Relaxed structures: PdN2

The amount of Cd in PdN2 was varied, by putting it in place of one Pd atom in cells of 48, 24 and 12 atoms. In each cell the atoms and the lattice relaxed.

PdN2 (Pa-3), relaxed in PBEsol (our DFT code):
{"group": "Pa-3", "cell": {"a": 4.886}, "sites": [["N", "8c", 0.0749, 0.5749, 0.9251], ["Pd", "4a", 0, 0, 0]]}

PdN2 (Pa-3), relaxed in WC (Quantum ESPRESSO):
{"group": "Pa-3", "cell": {"a": 4.924}, "sites": [["N", "8c", 0.074, 0.574, 0.926], ["Pd", "4a", 0, 0, 0]]}

Cd substituting for Pd in PdN2 (Pa-3), 6.25% Cd, relaxed in r2SCAN (our DFT code) (doubtful):
{"group": "R-3", "cell": {"a": 14.279, "c": 8.731}, "sites": [["Cd", "3a", 0, 0, 0], ["N", "6c", 0, 0, 0.4302], ["N", "18f", 0.0001, 0.4999, 0.5697], ["N", "18f", 0.023, 0.2267, 0.4763], ["N", "18f", 0.0233, 0.727, 0.4773], ["N", "18f", 0.0371, 0.1488, 0.1489], ["N", "18f", 0.0628, 0.8694, 0.1936], ["Pd", "9e", 0, 0.5, 0], ["Pd", "18f", 0.0002, 0.7496, 0.0003], ["Pd", "18f", 0.0831, 0.1668, 0.6661]]}

Cd substituting for Pd in PdN2 (Pa-3), 6.25% Cd, relaxed in PBEsol (our DFT code):
{"group": "R-3", "cell": {"a": 13.969, "c": 8.542}, "sites": [["Cd", "3a", 0, 0, 0], ["N", "6c", 0, 0, 0.4265], ["N", "18f", 0, 0.5, 0.4266], ["N", "18f", 0.0242, 0.2255, 0.4748], ["N", "18f", 0.0246, 0.7259, 0.4759], ["N", "18f", 0.0347, 0.1485, 0.1484], ["N", "18f", 0.0611, 0.8671, 0.194], ["Pd", "9e", 0, 0.5, 0], ["Pd", "18f", 0.0002, 0.7493, 0.9999], ["Pd", "18f", 0.0834, 0.167, 0.6658]]}

Cd substituting for Pd in PdN2 (Pa-3), 6.25% Cd, relaxed in r2SCAN+D3(BJ)+SOC (our DFT code):
{"group": "R-3", "cell": {"a": 14.167, "c": 8.666}, "sites": [["Cd", "3a", 0, 0, 0], ["N", "6c", 0, 0, 0.4292], ["N", "18f", 0, 0.5, 0.5706], ["N", "18f", 0.0233, 0.2264, 0.4759], ["N", "18f", 0.0237, 0.7268, 0.477], ["N", "18f", 0.0365, 0.1485, 0.1486], ["N", "18f", 0.0622, 0.8687, 0.1936], ["Pd", "9e", 0, 0.5, 0], ["Pd", "18f", 0.0001, 0.7495, 0.0002], ["Pd", "18f", 0.0832, 0.1668, 0.666]]}

Cd substituting for Pd in PdN2 (Pa-3), 12.5% Cd, relaxed in r2SCAN (our DFT code) (doubtful):
{"group": "R-3", "cell": {"a": 7.17, "c": 17.478}, "sites": [["Cd", "3a", 0, 0, 0], ["N", "6c", 0, 0, 0.2147], ["N", "6c", 0, 0, 0.2845], ["N", "18f", 0.036, 0.5924, 0.7409], ["N", "18f", 0.0528, 0.5939, 0.2368], ["Pd", "3b", 0, 0, 0.5], ["Pd", "9d", 0, 0.5, 0.5], ["Pd", "9e", 0, 0.5, 0]]}

Cd substituting for Pd in PdN2 (Pa-3), 12.5% Cd, relaxed in PBEsol (our DFT code):
{"group": "R-3", "cell": {"a": 7.036, "c": 17.19}, "sites": [["Cd", "3a", 0, 0, 0], ["N", "6c", 0, 0, 0.2133], ["N", "6c", 0, 0, 0.2861], ["N", "18f", 0.0368, 0.5965, 0.7408], ["N", "18f", 0.0543, 0.5976, 0.2365], ["Pd", "3b", 0, 0, 0.5], ["Pd", "9d", 0, 0.5, 0.5], ["Pd", "9e", 0, 0.5, 0]]}

Cd substituting for Pd in PdN2 (Pa-3), 12.5% Cd, relaxed in vdW-DF2 (VASP):
{"group": "R-3", "cell": {"a": 7.82, "c": 18.875}, "sites": [["Cd", "3a", 0, 0, 0], ["N", "6c", 0, 0, 0.2178], ["N", "6c", 0, 0, 0.2801], ["N", "18f", 0.0197, 0.5848, 0.7448], ["N", "18f", 0.0538, 0.5811, 0.2364], ["Pd", "3b", 0, 0, 0.5], ["Pd", "9d", 0, 0.5, 0.5], ["Pd", "9e", 0, 0.5, 0]]}

Cd substituting for Pd in PdN2 (Pa-3), 12.5% Cd, relaxed in r2SCAN+D3(BJ)+SOC (our DFT code):
{"group": "R-3", "cell": {"a": 7.116, "c": 17.361}, "sites": [["Cd", "3a", 0, 0, 0], ["N", "6c", 0, 0, 0.2142], ["N", "6c", 0, 0, 0.285], ["N", "18f", 0.0365, 0.5936, 0.7408], ["N", "18f", 0.0531, 0.5949, 0.2367], ["Pd", "3b", 0, 0, 0.5], ["Pd", "9d", 0, 0.5, 0.5], ["Pd", "9e", 0, 0.5, 0]]}

Cd substituting for Pd in PdN2 (Pa-3), 25% Cd, relaxed in r2SCAN (our DFT code) (doubtful):
{"group": "R-3", "cell": {"a": 7.261, "c": 8.81}, "sites": [["Cd", "3a", 0, 0, 0], ["N", "6c", 0, 0, 0.4313], ["N", "18f", 0.0407, 0.4481, 0.5207], ["Pd", "9e", 0, 0.5, 0]]}

Cd substituting for Pd in PdN2 (Pa-3), 25% Cd, relaxed in PBEsol (our DFT code):
{"group": "R-3", "cell": {"a": 7.104, "c": 8.67}, "sites": [["Cd", "3a", 0, 0, 0], ["N", "6c", 0, 0, 0.4282], ["N", "18f", 0.0408, 0.4441, 0.5206], ["Pd", "9e", 0, 0.5, 0]]}

Cd substituting for Pd in PdN2 (Pa-3), 25% Cd, relaxed in WC (Quantum ESPRESSO):
{"group": "R-3", "cell": {"a": 7.142, "c": 8.708}, "sites": [["Cd", "3a", 0, 0, 0], ["N", "6c", 0, 0, 0.4284], ["N", "18f", 0.0408, 0.4443, 0.5206], ["Pd", "9e", 0, 0.5, 0]]}

Cd substituting for Pd in PdN2 (Pa-3), 25% Cd, relaxed in vdW-DF2 (VASP):
{"group": "R-3", "cell": {"a": 7.936, "c": 9.433}, "sites": [["Cd", "3a", 0, 0, 0], ["N", "6c", 0, 0, 0.438], ["N", "18f", 0.0357, 0.4535, 0.5185], ["Pd", "9e", 0, 0.5, 0]]}

Cd substituting for Pd in PdN2 (Pa-3), 25% Cd, relaxed in r2SCAN+D3(BJ)+SOC (our DFT code):
{"group": "R-3", "cell": {"a": 7.189, "c": 8.745}, "sites": [["Cd", "3a", 0, 0, 0], ["N", "6c", 0, 0, 0.4301], ["N", "18f", 0.041, 0.4469, 0.5208], ["Pd", "9e", 0, 0.5, 0]]}

Cd substituting for Pd in PdN2 (Pa-3), 25% Cd, relaxed in HSE06 (our DFT code):
{"group": "R-3", "cell": {"a": 7.745, "c": 8.86}, "sites": [["Cd", "3a", 0, 0, 0], ["N", "6c", 0, 0, 0.4359], ["N", "18f", 0.0387, 0.4559, 0.5202], ["Pd", "9e", 0, 0.5, 0]]}
